Relaxed structures from a DFT study of these cases:
- Ba2TiO4 (Cmcm)
- Ruddlesden-Popper Ba2TiO4; stress-free
- perovskite BaTiO3; stress-free
- rock-salt BaO; stress-free

They can include metastable forms, forms that only their symmetry keeps from distorting, and reference structures, such as a clean host or a free molecule. Many lattices were held, and may come from another functional. Learned potentials proposed many of the starting structures, and made any amorphous part.

A crystal, started in the Ruddlesden–Popper n = 1 structure (Ba2TiO4), relaxed in PBEsol with the lattice free:
{"group": "Cmcm", "cell": {"a": 5.634, "b": 5.639, "c": 13.2}, "sites": [["Ba", "8f", 0, 0.2484, 0.1054], ["O", "8f", 0, 0.2438, 0.6009], ["O", "8g", 0.2481, 0.4943, 0.75], ["Ti", "4c", 0, 0.2579, 0.75]]}

A crystal, started in the Ruddlesden–Popper n = 1 structure (Ba2TiO4), relaxed in r2SCAN+rVV10 with the lattice free:
{"group": "Cmcm", "cell": {"a": 5.654, "b": 5.66, "c": 13.275}, "sites": [["Ba", "8f", 0, 0.2486, 0.1048], ["O", "8f", 0, 0.2436, 0.6015], ["O", "8g", 0.2476, 0.4932, 0.75], ["Ti", "4c", 0, 0.2592, 0.75]]}

A crystal, started in the Ruddlesden–Popper n = 1 structure (Ba2TiO4), relaxed in LDA with the lattice free:
{"group": "I4/mmm", "cell": {"a": 3.944, "c": 13.094}, "sites": [["Ba", "4e", 0, 0, 0.3551], ["O", "4c", 0, 0.5, 0], ["O", "4e", 0, 0, 0.1494], ["Ti", "2a", 0, 0, 0]]}
